Relaxed point defects in K3BiO3 (I-43m)

Each is one defect in a periodic cell, named by the atoms that it adds and removes. Nearby atoms may have rearranged, and its site needn't be the most stable one. Unless it was free, the lattice is the bulk crystal's, which may come from another functional.

O in place of one Bi atom (Bi7K24O25, charge -4, atomic moments summing to 0.4 μB), relaxed in r2SCAN:
56
Lattice="0 0 -10.6916 0 10.6916 0 10.6916 0 0" pbc="T T T"
K 3.819 3.862 -9.566
K 6.698 6.668 -9.59
O 4.391 1.367 -9.462
O 1.324 4.428 -9.458
K 6.823 1.351 -9.388
K 9.673 3.576 -9.38
K 1.324 6.864 -9.397
O 9.297 7.185 -9.358
K 4.102 9.543 -9.442
O 7.018 9.301 -9.321
Bi 9.1 9.237 -9.157
O 6.913 4.051 -8.995
O 4.059 6.827 -8.956
O 1.069 1.218 -7.624
K 3.704 1.206 -7.016
K 1.192 3.812 -6.957
O 9.17 9.226 -7.035
Bi 6.948 3.848 -6.932
Bi 3.799 6.959 -6.901
K 9.672 6.581 -6.809
O 6.761 1.79 -6.687
O 9.013 3.959 -6.703
O 1.735 6.811 -6.697
O 3.936 9.03 -6.734
K 6.553 9.712 -6.732
K 1.23 9.491 -6.578
K 9.405 1.253 -6.475
O 1.236 1.321 -6.131
K 9.363 9.353 -4.258
K 6.611 1.107 -4.089
K 9.685 3.959 -4.095
K 1.073 6.66 -4.095
K 3.952 9.687 -4.109
O 3.996 1.751 -3.969
O 1.751 4.036 -3.97
O 8.955 6.669 -3.989
O 6.668 8.927 -4.011
Bi 3.817 3.82 -3.852
Bi 6.883 6.856 -3.801
K 1.321 1.349 -3.741
O 9.251 1.339 -3.688
O 1.348 9.293 -3.673
O 4.007 4.007 -1.79
O 6.713 6.691 -1.725
Bi 9.118 1.412 -1.606
Bi 1.46 9.134 -1.593
O 7.034 1.356 -1.479
O 9.261 3.535 -1.472
O 1.382 7.052 -1.485
O 3.585 9.239 -1.486
K 4.179 1.302 -1.263
K 1.3 4.222 -1.269
K 6.432 9.382 -1.305
K 9.413 6.395 -1.232
K 6.639 3.96 -1.014
K 3.98 6.616 -1.014

K in place of one O atom (Bi8K25O23, charge +1), loosely relaxed in r2SCAN:
56
Lattice="0 0 -10.6916 0 10.6916 0 10.6916 0 0" pbc="T T T"
Bi 1.791 1.299 -9.804
K 6.712 6.671 -9.611
O 3.901 1.33 -9.542
K 4.325 9.355 -9.459
K 6.555 1.336 -9.407
K 4.021 3.979 -9.386
K 9.527 4.097 -9.426
K 1.374 6.919 -9.367
O 9.371 7.079 -9.221
O 7.125 9.319 -9.249
Bi 9.203 9.172 -9.118
O 6.84 3.998 -9.015
O 4.003 6.696 -8.948
O 1.438 3.201 -8.85
Bi 7.029 3.893 -6.952
O 9.399 9.39 -7.027
K 4.08 1.05 -6.909
Bi 3.892 6.988 -6.887
O 9.127 3.668 -6.783
K 0.956 4.686 -6.805
O 4.03 9.061 -6.792
K 0.826 1.912 -6.671
O 6.495 1.898 -6.693
O 1.82 6.967 -6.68
K 9.365 6.772 -6.601
K 6.656 9.436 -6.643
K 1.365 9.404 -6.346
K 8.79 1.082 -6.144
O 1.559 3.786 -4.32
O 3.743 1.572 -4.238
Bi 3.655 3.66 -4.161
K 9.403 9.329 -4.054
K 4.012 9.513 -4.074
K 6.473 1.13 -3.994
K 9.522 3.989 -4.037
K 1.126 6.601 -3.998
O 6.747 8.963 -3.958
O 8.97 6.686 -3.944
Bi 6.894 6.885 -3.743
O 9.24 1.335 -3.587
O 1.37 9.258 -3.571
K 1.288 1.286 -3.255
O 3.898 3.934 -2.114
O 6.78 6.747 -1.671
K 4.286 1.325 -1.47
Bi 9.039 1.531 -1.51
Bi 1.613 9.016 -1.506
O 6.968 1.433 -1.422
O 9.309 3.597 -1.387
O 1.438 6.929 -1.383
O 3.684 9.194 -1.432
K 1.36 4.179 -1.322
K 9.406 6.41 -1.259
K 6.468 9.382 -1.283
K 6.594 4.052 -1.151
K 4.092 6.534 -1.174

K in place of one O atom (Bi8K25O23, charge +3), loosely relaxed in r2SCAN:
56
Lattice="0 0 -10.6916 0 10.6916 0 10.6916 0 0" pbc="T T T"
O 3.562 1.414 -9.463
O 1.409 3.546 -9.466
K 6.606 6.607 -9.506
K 9.429 4.275 -9.388
Bi 9.087 9.088 -9.366
K 4.265 9.424 -9.382
K 6.573 1.295 -9.338
K 1.295 6.589 -9.343
O 9.249 7.027 -9.255
O 7.025 9.248 -9.256
K 4.146 4.136 -9.038
O 6.804 3.947 -8.901
O 3.945 6.793 -8.901
K 0.656 0.788 -8.479
O 9.643 9.651 -7.41
Bi 7.064 3.793 -6.846
O 9.168 3.774 -6.766
Bi 3.796 7.043 -6.844
O 3.811 9.144 -6.753
K 4.138 1.15 -6.687
O 6.698 1.738 -6.656
K 1.158 4.145 -6.685
O 1.733 6.711 -6.663
K 9.532 6.731 -6.651
K 6.726 9.524 -6.652
K 9.159 1.22 -6.108
K 1.244 9.185 -6.141
K 6.67 1.091 -3.99
O 3.931 1.743 -3.967
O 1.74 3.93 -3.966
K 9.465 4.042 -4.029
K 1.094 6.673 -3.996
O 8.956 6.719 -3.967
O 6.732 8.949 -3.966
K 4.054 9.452 -4.026
Bi 6.863 6.857 -3.852
K 9.36 9.347 -3.806
K 1.286 1.286 -3.656
O 9.319 1.376 -3.512
Bi 3.729 3.731 -3.474
O 1.389 9.318 -3.528
O 6.617 6.612 -1.785
K 4.665 0.942 -1.489
K 0.947 4.659 -1.485
Bi 1.616 9.165 -1.46
Bi 9.167 1.62 -1.449
O 9.21 3.696 -1.367
O 3.692 9.208 -1.366
O 7.128 1.34 -1.324
O 3.524 3.524 -1.255
K 9.214 6.517 -1.287
O 1.341 7.127 -1.33
K 6.516 9.208 -1.286
K 6.598 3.994 -1.001
K 3.996 6.596 -1.007
Bi 2.215 2.203 -0.097

K in place of one O atom (Bi8K25O23, charge -1), relaxed in r2SCAN:
56
Lattice="0 0 -10.6916 0 10.6916 0 10.6916 0 0" pbc="T T T"
Bi 1.667 1.355 -9.768
K 3.972 3.959 -9.47
K 9.451 4.689 -9.488
K 6.678 6.668 -9.484
O 3.756 1.316 -9.383
K 6.307 1.251 -9.391
O 1.121 3.415 -9.38
K 1.381 6.582 -9.355
O 9.383 7.198 -9.252
K 4.214 9.305 -9.323
O 7.037 9.316 -9.214
O 6.953 3.861 -9.038
O 4.002 6.649 -8.987
Bi 9.126 9.239 -9.022
K 9.292 1.97 -8.705
Bi 6.903 3.748 -6.928
Bi 3.847 6.714 -6.883
O 9.345 9.348 -6.929
O 6.925 1.625 -6.762
O 9.078 3.785 -6.805
K 1.248 3.949 -6.759
K 4.09 1.177 -6.719
O 1.73 6.662 -6.715
O 3.981 8.836 -6.697
K 9.567 6.614 -6.586
K 6.645 9.497 -6.575
K 1.381 9.288 -6.48
K 9.381 1.192 -5.93
K 9.463 9.328 -4.069
K 4.084 9.529 -4.052
K 6.675 1.136 -3.965
O 4.027 1.675 -4.026
Bi 3.825 3.779 -3.954
O 1.717 3.909 -4.003
K 9.615 4.058 -4.037
K 1.24 6.597 -4.013
O 9.008 6.726 -3.922
O 6.815 9.038 -3.86
Bi 6.93 6.946 -3.679
O 1.437 9.267 -3.577
K 1.432 1.303 -3.533
O 9.369 1.369 -3.442
O 4.012 3.958 -1.841
O 6.832 6.798 -1.58
Bi 1.65 9.079 -1.493
K 4.304 1.334 -1.373
Bi 9.142 1.649 -1.408
O 9.28 3.737 -1.367
O 1.465 6.991 -1.35
O 3.73 9.236 -1.377
O 7.066 1.429 -1.315
K 1.378 4.186 -1.318
K 9.465 6.565 -1.32
K 6.482 9.423 -1.221
K 6.628 4.084 -1.103
K 4.113 6.58 -1.126

K in place of one O atom (Bi8K25O23, charge +2, atomic moments summing to 0.6 μB), loosely relaxed in r2SCAN:
56
Lattice="0 0 -10.6916 0 10.6916 0 10.6916 0 0" pbc="T T T"
K 4.094 3.998 -9.67
K 6.593 6.673 -9.675
K 6.519 1.328 -9.451
O 3.685 1.359 -9.46
K 9.303 4.358 -9.473
K 1.286 7.234 -9.512
K 4.306 9.332 -9.544
O 9.259 7.081 -9.443
O 7.014 9.322 -9.428
Bi 1.637 1.152 -9.327
Bi 9.079 9.158 -9.273
O 3.867 6.654 -9.175
O 6.722 3.986 -9.06
O 1.394 1.449 -7.32
O 9.288 9.322 -7.205
Bi 3.751 6.827 -7.09
Bi 6.924 3.825 -6.981
O 9.015 3.934 -6.863
O 1.67 6.643 -6.923
O 3.911 8.903 -6.926
K 4.083 1.123 -6.754
K 9.332 1.296 -6.774
O 6.713 1.753 -6.806
K 9.499 6.668 -6.777
K 6.613 9.523 -6.769
K 1.059 4.048 -6.688
K 1.292 9.294 -6.614
K 1.202 1.222 -4.792
K 9.376 9.418 -4.365
K 6.747 1.133 -4.152
K 1.066 6.704 -4.224
K 4.074 9.558 -4.206
K 9.498 4.018 -4.093
O 8.962 6.746 -4.082
O 6.752 9.019 -4.078
O 3.781 1.707 -3.977
O 1.635 3.905 -3.981
Bi 6.886 6.937 -3.955
O 1.423 9.359 -3.881
Bi 3.722 3.785 -3.816
O 9.469 1.368 -3.574
K 1.684 1.934 -2.052
O 6.666 6.725 -1.883
Bi 1.545 9.259 -1.805
O 3.723 3.84 -1.716
O 1.334 7.222 -1.559
O 7.075 1.47 -1.505
Bi 9.137 1.554 -1.526
O 3.611 9.385 -1.545
K 4.542 1.234 -1.391
O 9.436 3.629 -1.379
K 1.194 4.743 -1.405
K 9.29 6.63 -1.446
K 6.516 9.362 -1.449
K 4.014 6.708 -1.288
K 6.683 4.096 -1.247

K in place of one Bi atom (Bi7K25O24, charge -2), relaxed in r2SCAN:
56
Lattice="0 0 -10.6916 0 10.6916 0 10.6916 0 0" pbc="T T T"
K 3.868 3.866 -9.543
K 6.642 6.644 -9.546
O 4.015 1.249 -9.443
K 6.557 1.326 -9.367
O 1.249 3.997 -9.447
K 9.4 4.247 -9.381
K 1.325 6.549 -9.369
K 4.246 9.399 -9.379
K 1.43 1.423 -9.269
O 9.286 7.083 -9.305
O 7.08 9.285 -9.305
Bi 9.138 9.141 -9.08
O 6.727 3.999 -8.961
O 3.996 6.724 -8.962
O 9.219 9.221 -7.004
Bi 6.848 3.803 -6.89
Bi 3.796 6.84 -6.891
K 3.868 1.151 -6.826
K 1.144 3.865 -6.827
O 1.248 1.245 -6.697
O 6.726 1.732 -6.694
O 8.915 3.992 -6.699
K 9.65 6.591 -6.667
O 1.724 6.723 -6.698
O 3.994 8.906 -6.696
K 6.59 9.652 -6.666
K 9.399 1.31 -6.446
K 1.312 9.397 -6.449
K 9.416 9.413 -4.268
K 1.325 1.325 -4.145
K 9.651 4.025 -4.1
K 4.028 9.651 -4.1
K 6.643 1.147 -4.05
O 3.995 1.73 -3.969
O 1.725 3.996 -3.969
K 1.145 6.645 -4.049
Bi 3.797 3.801 -3.853
O 9.004 6.756 -3.936
O 6.758 9 -3.938
Bi 6.928 6.924 -3.769
O 9.287 1.385 -3.609
O 1.388 9.289 -3.61
O 3.994 3.996 -1.787
O 6.757 6.756 -1.693
Bi 9.138 1.611 -1.551
Bi 1.612 9.143 -1.552
O 9.22 3.688 -1.471
O 3.688 9.221 -1.472
O 7.08 1.388 -1.408
O 1.387 7.085 -1.406
K 4.247 1.313 -1.293
K 1.312 4.245 -1.295
K 9.415 6.426 -1.278
K 6.421 9.415 -1.279
K 6.591 4.027 -1.042
K 4.027 6.592 -1.042

K in place of one Bi atom (Bi7K25O24, charge -1, atomic moments summing to 0.8 μB), relaxed in r2SCAN:
56
Lattice="0 0 -10.6916 0 10.6916 0 10.6916 0 0" pbc="T T T"
K 3.906 3.901 -9.546
K 6.641 6.642 -9.548
O 3.96 1.254 -9.426
K 6.569 1.316 -9.367
K 1.383 1.378 -9.359
O 1.257 3.957 -9.427
K 9.362 4.279 -9.388
K 1.316 6.574 -9.368
K 4.276 9.36 -9.386
O 9.289 7.083 -9.299
O 7.076 9.288 -9.298
Bi 9.137 9.142 -9.085
O 6.714 3.98 -8.962
O 3.979 6.71 -8.961
O 9.249 9.251 -7.009
Bi 6.872 3.794 -6.891
Bi 3.789 6.864 -6.89
K 3.918 1.151 -6.789
O 1.278 1.275 -6.772
K 1.148 3.916 -6.787
O 6.727 1.722 -6.706
O 8.945 3.967 -6.723
K 9.623 6.605 -6.655
O 1.715 6.726 -6.707
O 3.968 8.937 -6.719
K 6.604 9.624 -6.655
K 9.387 1.306 -6.426
K 1.308 9.386 -6.429
K 9.405 9.4 -4.237
K 1.317 1.318 -4.136
K 9.623 4.038 -4.086
K 4.044 9.623 -4.087
K 6.644 1.141 -4.047
O 3.979 1.72 -3.968
O 1.716 3.979 -3.966
K 1.141 6.646 -4.046
O 8.999 6.75 -3.943
O 6.754 8.992 -3.946
Bi 3.79 3.792 -3.823
Bi 6.922 6.917 -3.776
O 9.29 1.393 -3.61
O 1.399 9.293 -3.613
O 3.966 3.968 -1.752
O 6.751 6.749 -1.7
Bi 9.134 1.609 -1.551
Bi 1.613 9.141 -1.553
O 7.073 1.396 -1.399
O 9.247 3.685 -1.442
O 1.398 7.081 -1.398
O 3.689 9.249 -1.444
K 4.269 1.306 -1.308
K 1.304 4.271 -1.309
K 9.402 6.461 -1.293
K 6.458 9.4 -1.295
K 6.603 4.041 -1.066
K 4.043 6.604 -1.065

K in place of one Bi atom (Bi7K25O24, charge -3, atomic moments summing to 0.4 μB), relaxed in r2SCAN:
56
Lattice="0 0 -10.6916 0 10.6916 0 10.6916 0 0" pbc="T T T"
K 6.651 6.65 -9.571
K 3.894 3.893 -9.543
O 4.058 1.286 -9.406
K 6.601 1.327 -9.365
O 1.288 4.05 -9.409
K 9.425 4.227 -9.412
K 1.327 6.599 -9.367
K 4.227 9.422 -9.41
O 9.281 7.057 -9.307
O 7.052 9.279 -9.307
K 1.472 1.467 -9.227
Bi 9.137 9.14 -9.186
O 6.743 4.012 -8.953
O 4.012 6.739 -8.951
O 9.227 9.23 -7.07
Bi 6.875 3.808 -6.885
Bi 3.803 6.87 -6.884
K 3.893 1.151 -6.8
K 1.148 3.89 -6.802
O 6.742 1.741 -6.681
O 8.941 3.986 -6.705
K 9.649 6.617 -6.693
O 1.735 6.74 -6.682
O 3.986 8.934 -6.702
K 6.615 9.649 -6.694
O 1.286 1.283 -6.644
K 9.423 1.28 -6.466
K 1.28 9.421 -6.468
K 9.397 9.395 -4.199
K 1.327 1.328 -4.095
K 9.65 3.999 -4.074
K 4.001 9.649 -4.073
K 6.652 1.124 -4.042
O 4.012 1.741 -3.953
O 1.736 4.011 -3.952
K 1.124 6.653 -4.042
O 8.973 6.713 -3.98
O 6.715 8.966 -3.983
Bi 3.805 3.808 -3.822
Bi 6.899 6.893 -3.801
O 9.282 1.385 -3.635
O 1.387 9.283 -3.636
O 3.987 3.989 -1.758
O 6.713 6.711 -1.728
Bi 9.137 1.505 -1.551
Bi 1.504 9.141 -1.552
O 9.228 3.621 -1.462
O 3.621 9.231 -1.461
O 7.052 1.386 -1.413
O 1.387 7.057 -1.411
K 4.227 1.282 -1.27
K 1.28 4.226 -1.271
K 9.396 6.493 -1.297
K 6.492 9.394 -1.3
K 6.617 3.999 -1.044
K 4 6.619 -1.044

Bi in place of one O atom (Bi9K24O23, charge +1), loosely relaxed in r2SCAN:
56
Lattice="0 0 -10.6916 0 10.6916 0 10.6916 0 0" pbc="T T T"
Bi 1.983 1.47 -10.254
K 6.642 6.618 -9.563
O 3.898 1.321 -9.492
K 4.073 4.017 -9.527
K 1.296 6.566 -9.364
Bi 9.102 9.097 -9.424
K 4.27 9.33 -9.367
K 6.646 1.33 -9.276
K 9.383 4.149 -9.27
O 1.375 3.226 -9.243
O 9.297 7.031 -9.236
O 7.042 9.246 -9.246
O 3.941 6.674 -8.972
O 6.719 4.002 -8.95
Bi 0.116 1.044 -8.164
O 9.66 9.717 -7.443
Bi 6.776 3.93 -6.869
Bi 3.801 6.84 -6.897
K 3.858 1.144 -6.802
O 1.715 6.638 -6.722
O 3.971 8.922 -6.721
K 6.634 9.59 -6.669
O 6.423 1.877 -6.611
K 1.061 4.037 -6.639
O 8.857 3.994 -6.585
K 9.539 6.731 -6.63
K 1.364 9.2 -6.278
K 8.814 1.384 -5.923
K 4.078 9.551 -4.055
O 3.899 1.678 -4.042
O 1.686 3.918 -3.985
K 1.14 6.596 -4.013
O 6.805 9.054 -3.975
K 6.571 1.16 -3.908
K 9.554 4.097 -3.945
O 9.024 6.813 -3.948
K 9.449 9.439 -3.901
K 1.283 1.277 -3.793
Bi 3.766 3.753 -3.822
Bi 6.947 6.968 -3.802
O 1.441 9.238 -3.596
O 9.296 1.431 -3.46
O 3.957 3.882 -1.738
O 6.779 6.774 -1.731
K 4.546 1.255 -1.466
Bi 1.619 9.058 -1.526
Bi 9.191 1.623 -1.392
O 1.444 6.989 -1.367
O 3.688 9.264 -1.384
O 7.131 1.412 -1.276
O 9.328 3.704 -1.289
K 1.324 4.311 -1.33
K 9.397 6.427 -1.268
K 6.466 9.379 -1.274
K 6.673 4.072 -1.071
K 4.099 6.596 -1.147

Bi in place of one O atom (Bi9K24O23, charge +3), loosely relaxed in r2SCAN:
56
Lattice="0 0 -10.6916 0 10.6916 0 10.6916 0 0" pbc="T T T"
O 1.285 3.243 -9.489
K 6.63 6.641 -9.489
O 3.204 1.267 -9.429
K 9.38 4.301 -9.387
K 4.29 9.383 -9.365
K 6.876 1.293 -9.317
K 1.285 6.845 -9.324
K 4.046 4.043 -9.199
O 9.278 7.05 -9.246
Bi 9.129 9.132 -9.165
O 7.045 9.285 -9.238
O 6.73 3.944 -8.937
O 3.936 6.725 -8.932
Bi 1.24 1.315 -8.363
O 9.419 9.418 -7.108
Bi 6.986 3.82 -6.872
Bi 3.815 6.964 -6.864
O 9.086 3.853 -6.777
O 6.693 1.761 -6.673
O 1.748 6.707 -6.675
O 3.877 9.058 -6.747
K 9.481 6.693 -6.62
K 6.689 9.465 -6.613
K 4.192 1.095 -6.548
K 1.105 4.207 -6.515
K 9.205 1.253 -6.255
K 1.267 9.221 -6.272
K 1.295 1.289 -4.085
K 9.374 9.37 -4.111
K 6.719 1.083 -4.016
K 9.435 4.07 -4.019
K 1.081 6.714 -4.011
K 4.064 9.426 -4.007
O 3.963 1.745 -3.897
O 1.753 3.958 -3.877
O 8.963 6.737 -3.915
O 6.738 8.967 -3.906
Bi 6.876 6.879 -3.808
O 9.349 1.412 -3.616
O 1.406 9.343 -3.618
Bi 3.729 3.717 -3.38
O 6.62 6.624 -1.744
K 4.775 0.971 -1.454
Bi 9.259 1.587 -1.545
Bi 1.553 9.239 -1.544
O 9.325 3.663 -1.359
K 0.989 4.741 -1.421
O 7.219 1.357 -1.338
K 9.242 6.63 -1.258
O 1.357 7.196 -1.344
K 6.679 9.243 -1.25
O 3.627 9.355 -1.334
O 3.425 3.387 -1.191
K 6.716 4.011 -1.016
K 4.01 6.745 -1.009
Bi 1.987 1.951 -0.39

Bi in place of one O atom (Bi9K24O23, charge -1), loosely relaxed in r2SCAN:
56
Lattice="0 0 -10.6916 0 10.6916 0 10.6916 0 0" pbc="T T T"
Bi 2 1.998 -10.188
O 4.006 1.669 -9.558
O 1.673 4.003 -9.557
K 4.276 4.273 -9.636
K 6.662 6.663 -9.524
K 6.652 1.324 -9.333
K 9.54 4.024 -9.295
K 1.323 6.653 -9.335
K 4.03 9.536 -9.293
O 9.273 6.898 -9.153
O 6.898 9.273 -9.152
O 6.858 3.993 -8.969
O 3.991 6.853 -8.969
Bi 9.018 9.017 -9.008
Bi 0.613 0.614 -8.178
K 3.924 1.149 -6.876
K 1.146 3.922 -6.876
Bi 6.867 3.877 -6.892
Bi 3.874 6.864 -6.894
O 9.108 9.108 -6.894
O 1.826 6.512 -6.65
O 6.512 1.829 -6.649
O 8.934 3.885 -6.598
K 9.533 6.52 -6.567
O 3.886 8.929 -6.595
K 6.519 9.528 -6.567
K 8.973 1.242 -6.159
K 1.243 8.974 -6.157
O 3.926 1.699 -4.099
O 1.694 3.928 -4.096
K 9.356 9.355 -4.125
K 6.608 1.13 -3.981
K 1.28 1.284 -3.956
Bi 3.781 3.785 -4.003
K 9.608 4.017 -3.996
K 1.128 6.61 -3.98
K 4.02 9.608 -3.996
O 8.998 6.719 -3.829
O 6.72 8.991 -3.83
Bi 6.919 6.914 -3.676
O 9.287 1.375 -3.558
O 1.379 9.29 -3.556
O 4.063 4.065 -1.957
O 6.765 6.762 -1.605
K 4.468 1.359 -1.485
Bi 9.192 1.549 -1.477
K 1.358 4.464 -1.482
Bi 1.556 9.193 -1.475
O 7.116 1.409 -1.357
O 1.411 7.117 -1.357
O 9.363 3.631 -1.349
O 3.639 9.361 -1.35
K 6.72 4.052 -1.097
K 9.409 6.468 -1.142
K 4.054 6.718 -1.095
K 6.468 9.406 -1.142

Bi in place of one O atom (Bi9K24O23, charge +2, atomic moments summing to 0.7 μB), loosely relaxed in r2SCAN:
56
Lattice="0 0 -10.6916 0 10.6916 0 10.6916 0 0" pbc="T T T"
Bi 2.023 1.493 -10.407
K 6.613 6.606 -9.552
O 3.849 1.308 -9.51
K 4.064 4.023 -9.482
Bi 9.074 9.102 -9.506
K 1.295 6.679 -9.36
K 4.274 9.318 -9.375
K 6.604 1.316 -9.296
K 9.368 4.231 -9.292
O 7.035 9.247 -9.265
O 1.302 3.105 -9.219
O 9.284 7.065 -9.218
O 3.932 6.672 -8.963
O 6.725 3.977 -8.934
Bi 0.268 1.052 -8.203
O 9.692 9.885 -7.586
Bi 6.836 3.873 -6.857
Bi 3.793 6.864 -6.89
K 3.954 1.138 -6.773
O 1.707 6.651 -6.719
O 3.929 8.952 -6.734
K 6.635 9.552 -6.675
O 6.509 1.812 -6.629
O 8.93 3.924 -6.63
K 1.076 4.082 -6.618
K 9.519 6.702 -6.616
K 1.33 9.179 -6.255
K 8.89 1.32 -5.902
O 3.926 1.704 -4.059
K 4.082 9.541 -4.055
O 1.687 3.912 -3.978
K 1.135 6.592 -4.012
O 9.011 6.8 -3.958
O 6.801 9.049 -3.98
K 6.597 1.151 -3.918
K 9.542 4.09 -3.95
Bi 3.763 3.768 -3.764
Bi 6.93 6.958 -3.812
K 1.329 1.279 -3.7
K 9.431 9.416 -3.73
O 1.438 9.238 -3.611
O 9.34 1.42 -3.411
O 3.877 3.823 -1.663
O 6.752 6.763 -1.741
K 4.595 1.231 -1.506
Bi 1.602 9.062 -1.541
Bi 9.191 1.659 -1.357
O 1.422 7.002 -1.369
O 3.665 9.291 -1.374
O 7.145 1.402 -1.27
O 9.298 3.736 -1.285
K 1.265 4.362 -1.34
K 9.358 6.44 -1.287
K 6.436 9.358 -1.293
K 6.629 4.073 -1.074
K 4.081 6.596 -1.145

Bi in place of one O atom (Bi9K24O23, charge +4, atomic moments summing to 0.7 μB), loosely relaxed in r2SCAN:
56
Lattice="0 0 -10.6916 0 10.6916 0 10.6916 0 0" pbc="T T T"
O 1.111 3.033 -9.626
O 3.002 1.11 -9.512
K 6.66 6.665 -9.492
K 9.363 4.359 -9.408
K 4.332 9.371 -9.376
K 6.976 1.335 -9.302
K 1.335 6.97 -9.314
K 4.051 4.051 -9.203
O 9.333 7.119 -9.246
O 7.109 9.334 -9.234
Bi 9.175 9.182 -9.1
O 6.72 3.972 -8.928
O 3.97 6.717 -8.927
Bi 1.145 1.247 -8.423
O 9.434 9.432 -7.048
Bi 7.003 3.832 -6.868
Bi 3.833 6.97 -6.861
O 9.112 3.827 -6.808
O 3.86 9.072 -6.767
O 6.668 1.778 -6.666
O 1.77 6.673 -6.672
K 9.476 6.685 -6.601
K 6.681 9.452 -6.593
K 4.189 1.072 -6.532
K 1.092 4.196 -6.5
K 9.159 1.254 -6.196
K 1.271 9.17 -6.224
K 1.275 1.26 -4.108
K 9.358 9.362 -4.101
K 6.727 1.085 -4.003
K 9.413 4.079 -4.016
K 1.076 6.704 -4
K 4.056 9.412 -3.995
O 3.946 1.745 -3.887
O 1.752 3.927 -3.859
O 8.949 6.734 -3.917
O 6.721 8.969 -3.899
Bi 6.864 6.882 -3.789
O 9.364 1.415 -3.589
O 1.393 9.34 -3.602
Bi 3.737 3.723 -3.401
O 6.628 6.636 -1.72
K 4.837 0.952 -1.464
Bi 9.28 1.624 -1.528
Bi 1.541 9.238 -1.536
O 9.321 3.696 -1.364
K 0.976 4.762 -1.407
O 7.254 1.357 -1.315
K 9.247 6.675 -1.264
O 1.365 7.199 -1.337
O 3.608 9.396 -1.321
O 3.432 3.371 -1.17
K 6.736 9.246 -1.248
K 6.72 4.023 -1.026
K 4.023 6.776 -1.022
Bi 2.013 1.922 -0.571

Bi in place of one K atom (Bi9K23O24, charge +4), loosely relaxed in r2SCAN:
56
Lattice="0 0 -10.6916 0 10.6916 0 10.6916 0 0" pbc="T T T"
Bi 4.019 4.017 -9.638
K 6.623 6.632 -9.649
K 6.674 1.236 -9.385
K 9.293 4.307 -9.432
K 1.233 6.673 -9.39
K 4.306 9.318 -9.426
O 3.816 1.81 -9.253
O 1.816 3.806 -9.251
O 9.232 7.009 -9.337
O 7.007 9.237 -9.335
Bi 1.681 1.674 -9.185
Bi 9.083 9.086 -9.179
O 6.151 3.915 -9.017
O 3.908 6.146 -9.023
O 1.44 1.433 -7.186
O 9.297 9.299 -7.124
O 8.742 3.945 -6.907
O 3.946 8.729 -6.909
Bi 6.699 3.726 -6.845
Bi 3.721 6.686 -6.849
O 6.661 1.682 -6.729
K 9.482 6.634 -6.683
O 1.676 6.656 -6.734
K 6.63 9.48 -6.682
K 4.045 1.13 -6.54
K 9.358 1.29 -6.504
K 1.113 4.04 -6.544
K 1.292 9.354 -6.504
K 9.383 9.377 -4.287
K 1.343 1.341 -4.149
K 9.492 4.036 -4.057
K 4.039 9.479 -4.062
K 6.705 1.041 -4.04
K 1.042 6.706 -4.041
O 8.943 6.696 -4.005
O 6.699 8.94 -4.007
O 4.052 1.881 -3.843
O 1.877 4.048 -3.839
Bi 6.884 6.882 -3.845
O 9.349 1.406 -3.669
O 1.414 9.349 -3.671
Bi 3.873 3.875 -3.454
O 6.678 6.68 -1.785
Bi 9.212 1.526 -1.596
Bi 1.527 9.216 -1.598
O 7.149 1.356 -1.39
K 9.352 6.593 -1.353
O 1.356 7.153 -1.393
K 6.581 9.351 -1.352
K 4.412 1.201 -1.279
O 9.384 3.593 -1.344
K 6.776 4.015 -1.28
K 1.201 4.414 -1.272
K 4.012 6.778 -1.27
O 3.596 9.384 -1.345
O 3.967 3.968 -1.118
